Relaxed structures from a DFT study of Zn at the Σ5 (310)[001] symmetric tilt grain boundary in fcc Cu

They can include metastable forms and reference structures, such as a clean host or a free molecule. Learned potentials proposed many of the starting structures, and made any amorphous part.

A bicrystal and its third vector (Cu159Zn), relaxed in r2SCAN:
160
Lattice="7.1513 5.6536 0 -7.1513 5.6536 0 0 0 23.1635" pbc="T T T"
Cu 0.898 0.911 0
Cu -4.467 4.726 0
Cu -0.891 4.726 0
Cu 2.684 4.727 0
Cu -2.679 6.564 0
Cu 0.896 6.565 0
Cu 4.472 6.565 0
Cu -0.89 10.381 0
Cu -2.679 3.144 1.143
Cu 0.897 3.144 1.143
Cu -2.679 8.798 1.143
Cu 0.897 8.798 1.143
Cu -0.891 1.417 1.551
Cu -4.467 7.071 1.552
Cu -0.891 7.071 1.552
Cu 2.684 7.07 1.551
Cu -6.255 5.368 2.089
Cu -2.679 5.368 2.09
Cu 0.896 5.368 2.089
Cu 4.472 5.368 2.089
Cu -4.466 3.708 2.691
Cu -0.891 3.708 2.69
Cu 2.685 3.708 2.69
Cu -0.891 9.362 2.69
Cu 0.896 1.965 3.274
Cu -2.68 7.618 3.275
Cu 0.896 7.618 3.274
Cu 4.472 7.619 3.274
Cu -4.467 5.942 3.809
Cu -0.891 5.942 3.808
Cu 2.684 5.942 3.807
Cu 6.26 5.942 3.807
Cu -2.679 4.248 4.369
Cu 0.896 4.248 4.368
Cu 4.472 4.248 4.366
Cu 0.897 9.902 4.368
Cu -0.892 2.548 4.946
Cu 2.684 2.549 4.946
Cu -0.891 8.202 4.946
Cu 2.685 8.202 4.947
Cu 0.895 0.847 5.51
Cu -2.68 6.5 5.511
Cu 0.896 6.5 5.51
Cu 4.471 6.499 5.509
Cu -4.466 4.811 6.063
Cu -0.892 4.811 6.062
Cu 2.685 4.812 6.06
Cu -0.891 10.465 6.06
Cu -2.68 3.109 6.628
Cu 0.894 3.11 6.625
Cu -2.68 8.764 6.622
Cu 0.897 8.764 6.625
Cu -0.894 1.41 7.203
Cu -4.468 7.064 7.203
Cu -0.891 7.065 7.203
Cu 2.686 7.063 7.203
Cu -6.257 5.369 7.762
Cu -2.68 5.37 7.766
Cu 0.897 5.37 7.762
Cu 4.472 5.368 7.764
Cu -4.467 3.692 8.301
Cu -0.892 3.692 8.301
Cu 2.684 3.695 8.297
Cu -0.891 9.348 8.297
Cu 0.892 1.951 8.878
Cu -2.68 7.611 8.878
Cu 0.899 7.605 8.878
Cu 4.471 7.601 8.885
Cu -4.474 5.944 9.48
Cu -0.884 5.945 9.48
Cu 2.684 5.943 9.484
Cu 6.26 5.943 9.485
Cu -2.68 4.231 10.021
Cu 0.895 4.245 10.018
Cu 4.472 4.246 10.025
Cu 0.897 9.898 10.019
Cu -0.889 2.511 10.436
Cu 2.67 2.523 10.432
Cu -0.879 8.176 10.432
Cu 2.681 8.164 10.436
Cu 0.894 0.934 11.582
Cu -4.473 4.74 11.58
Cu -0.885 4.74 11.579
Cu 2.68 4.752 11.58
Zn -2.679 6.599 11.579
Cu 0.899 6.588 11.579
Cu 4.472 6.586 11.579
Cu -0.887 10.406 11.58
Cu -0.888 2.51 12.727
Cu 2.673 2.523 12.731
Cu -0.878 8.177 12.732
Cu 2.682 8.164 12.727
Cu -2.679 4.231 13.138
Cu 0.896 4.244 13.141
Cu 4.473 4.246 13.135
Cu 0.898 9.898 13.141
Cu -4.474 5.943 13.682
Cu -0.884 5.943 13.681
Cu 2.684 5.942 13.677
Cu 6.261 5.942 13.678
Cu 0.894 1.951 14.283
Cu -2.678 7.612 14.284
Cu 0.901 7.605 14.283
Cu 4.473 7.601 14.277
Cu -4.466 3.692 14.861
Cu -0.892 3.692 14.861
Cu 2.684 3.694 14.865
Cu -0.891 9.348 14.866
Cu -6.255 5.369 15.399
Cu -2.679 5.37 15.395
Cu 0.899 5.369 15.398
Cu 4.473 5.368 15.397
Cu -0.893 1.409 15.959
Cu -4.467 7.064 15.958
Cu -0.89 7.064 15.958
Cu 2.687 7.063 15.959
Cu -2.678 3.11 16.534
Cu 0.896 3.11 16.537
Cu -2.678 8.765 16.539
Cu 0.899 8.764 16.537
Cu -4.467 4.811 17.1
Cu -0.892 4.811 17.1
Cu 2.684 4.811 17.103
Cu -0.892 10.465 17.103
Cu 0.897 0.847 17.651
Cu -2.678 6.5 17.65
Cu 0.898 6.5 17.651
Cu 4.473 6.499 17.652
Cu -0.892 2.548 18.216
Cu 2.684 2.548 18.216
Cu -0.891 8.202 18.216
Cu 2.685 8.202 18.216
Cu -2.679 4.248 18.793
Cu 0.897 4.249 18.794
Cu 4.473 4.248 18.796
Cu 0.897 9.902 18.794
Cu -4.467 5.942 19.354
Cu -0.891 5.942 19.354
Cu 2.685 5.942 19.355
Cu 6.26 5.942 19.356
Cu 0.897 1.965 19.888
Cu -2.678 7.619 19.887
Cu 0.898 7.619 19.888
Cu 4.473 7.619 19.888
Cu -4.467 3.708 20.473
Cu -0.892 3.708 20.473
Cu 2.684 3.708 20.473
Cu -0.891 9.361 20.473
Cu -6.254 5.369 21.073
Cu -2.678 5.369 21.073
Cu 0.897 5.369 21.073
Cu 4.473 5.369 21.073
Cu -0.891 1.417 21.612
Cu -4.467 7.071 21.61
Cu -0.891 7.071 21.611
Cu 2.684 7.07 21.611
Cu -2.679 3.144 22.02
Cu 0.897 3.144 22.02
Cu -2.679 8.798 22.019
Cu 0.897 8.798 22.019

A bicrystal and its third vector (Cu79Zn), relaxed in r2SCAN:
80
Lattice="3.5757 5.6536 0.0001 -3.5757 5.6536 0.0001 0.0001 0.0003 23.1881" pbc="T T T"
Cu -0.892 4.721 0.001
Cu 2.683 4.721 0.001
Cu -2.68 6.559 0.001
Cu 0.896 6.559 0.001
Cu 0.895 3.14 1.145
Cu 0.895 8.793 1.145
Cu -0.892 1.413 1.554
Cu -0.892 7.066 1.554
Cu -2.68 5.364 2.09
Cu 0.896 5.364 2.091
Cu -0.892 3.704 2.693
Cu -0.892 9.358 2.693
Cu 0.895 1.961 3.277
Cu 0.896 7.616 3.278
Cu -0.892 5.94 3.81
Cu 2.683 5.94 3.81
Cu -2.68 4.247 4.372
Cu 0.896 4.247 4.371
Cu -0.892 2.547 4.95
Cu -0.893 8.201 4.95
Cu -2.68 6.499 5.515
Cu 0.896 6.499 5.514
Cu -0.892 4.811 6.064
Cu 2.684 4.811 6.065
Cu 0.896 3.112 6.63
Cu 0.896 8.765 6.628
Cu -0.891 1.41 7.206
Cu -0.893 7.064 7.207
Cu -2.68 5.37 7.772
Cu 0.896 5.369 7.766
Cu -0.893 3.695 8.304
Cu -0.891 9.349 8.305
Cu 0.896 1.955 8.886
Cu 0.896 7.61 8.878
Cu -0.879 5.945 9.488
Cu 2.671 5.946 9.488
Cu -2.68 4.248 10.032
Cu 0.896 4.24 10.025
Cu -0.906 2.523 10.443
Cu -0.877 8.176 10.443
Cu -0.881 4.747 11.595
Cu 2.673 4.748 11.595
Zn -2.679 6.604 11.595
Cu 0.896 6.591 11.595
Cu -0.906 2.522 12.747
Cu -0.877 8.176 12.747
Cu -2.679 4.247 13.158
Cu 0.896 4.24 13.165
Cu -0.879 5.945 13.702
Cu 2.672 5.945 13.702
Cu 0.896 1.955 14.304
Cu 0.896 7.609 14.312
Cu -0.893 3.694 14.885
Cu -0.89 9.348 14.886
Cu -2.679 5.37 15.418
Cu 0.896 5.369 15.425
Cu -0.89 1.41 15.984
Cu -0.893 7.064 15.984
Cu 0.896 3.111 16.561
Cu 0.896 8.765 16.563
Cu -0.892 4.811 17.125
Cu 2.684 4.811 17.125
Cu -2.679 6.498 17.675
Cu 0.896 6.499 17.676
Cu -0.891 2.547 18.24
Cu -0.892 8.2 18.24
Cu -2.68 4.247 18.818
Cu 0.896 4.246 18.819
Cu -0.891 5.94 19.38
Cu 2.684 5.94 19.38
Cu 0.896 1.961 19.913
Cu 0.896 7.616 19.913
Cu -0.892 3.704 20.497
Cu -0.892 9.358 20.497
Cu -2.68 5.364 21.1
Cu 0.896 5.364 21.1
Cu -0.892 1.413 21.636
Cu -0.892 7.066 21.636
Cu 0.896 3.14 22.045
Cu 0.896 8.793 22.046

A bicrystal and its third vector (Cu39Zn), relaxed in r2SCAN:
40
Lattice="3.5757 0 0 0 5.6536 0 0 0 23.2406" pbc="T T T"
Cu 0.895 0.899 0
Cu 2.683 4.712 -0.001
Cu 0.895 3.134 1.144
Cu 2.683 1.41 1.554
Cu 0.895 5.362 2.091
Cu 2.683 3.702 2.693
Cu 0.895 1.962 3.281
Cu 2.683 0.286 3.812
Cu 0.895 4.248 4.373
Cu 2.683 2.549 4.955
Cu 0.895 0.847 5.519
Cu 2.683 4.815 6.07
Cu 0.895 3.117 6.633
Cu 2.683 1.414 7.213
Cu 0.895 5.374 7.776
Cu 2.683 3.7 8.314
Cu 0.895 1.964 8.886
Cu 2.683 0.296 9.495
Cu 0.895 4.25 10.042
Cu 2.683 2.536 10.459
Zn 0.895 0.963 11.618
Cu 2.683 4.754 11.62
Cu 2.683 2.535 12.78
Cu 0.895 4.249 13.198
Cu 2.683 0.296 13.745
Cu 0.895 1.963 14.353
Cu 2.683 3.699 14.926
Cu 0.895 5.373 15.464
Cu 2.683 1.414 16.027
Cu 0.895 3.116 16.606
Cu 2.683 4.814 17.17
Cu 0.895 0.847 17.721
Cu 2.683 2.549 18.284
Cu 0.895 4.248 18.867
Cu 2.683 0.285 19.427
Cu 0.895 1.962 19.959
Cu 2.683 3.702 20.546
Cu 0.895 5.362 21.149
Cu 2.683 1.41 21.686
Cu 0.895 3.135 22.096
